Relaxed structures: F-43m ZnSe(110) on P42/mnm SnO2(100)

2 cells of ZnSe(110) on 3 of SnO2(100), with [001] along [01-1]; the film is strained by +3.1% and −1.7% in the plane and −0.5% along its normal. The learned potential PET-MAD placed the film on the substrate, for up to three pairs of terminations. DFT then relaxed up to 6 Å on each side of the interface, with the rest of the substrate held and the rest of the film rigid, and the same atoms of each slab alone.

The strained slab of F-43m ZnSe(110) alone (20 Se and 20 Zn atoms), relaxed in r2SCAN+rVV10:
40
Lattice="3.2048 4.7519 0 -6.4097 4.7519 0 0 0 32" pbc="T T F"
Se 0.613 5.067 6.928
Se -2.592 7.443 6.928
Zn 1.543 2.97 7.558
Zn -1.662 5.345 7.558
Zn -1.878 1.413 8.976
Zn -5.083 3.789 8.976
Se 0.558 1.397 9.07
Se -2.646 3.773 9.07
Se 0.567 4.978 11.021
Se -2.638 7.354 11.021
Zn 1.332 2.622 11.06
Zn -1.873 4.998 11.06
Zn -1.878 1.423 13.02
Se 0.557 1.4 13.02
Zn -5.083 3.799 13.02
Se -2.648 3.776 13.02
Zn 1.327 2.611 15.007
Zn -1.878 4.987 15.007
Se 0.557 4.964 15.007
Se -2.648 7.34 15.007
Zn -1.878 1.423 16.993
Se 0.557 1.4 16.993
Zn -5.083 3.799 16.993
Se -2.648 3.776 16.993
Zn 1.327 2.611 18.98
Zn -1.878 4.987 18.98
Se 0.557 4.964 18.98
Se -2.648 7.34 18.98
Zn -1.873 1.433 20.939
Zn -5.078 3.809 20.939
Se 0.566 1.414 20.98
Se -2.638 3.789 20.98
Se 0.559 4.961 22.93
Se -2.646 7.337 22.93
Zn 1.327 2.601 23.023
Zn -1.878 4.977 23.023
Zn -1.662 1.781 24.442
Zn -4.866 4.157 24.442
Se 0.613 1.503 25.072
Se -2.592 3.878 25.072
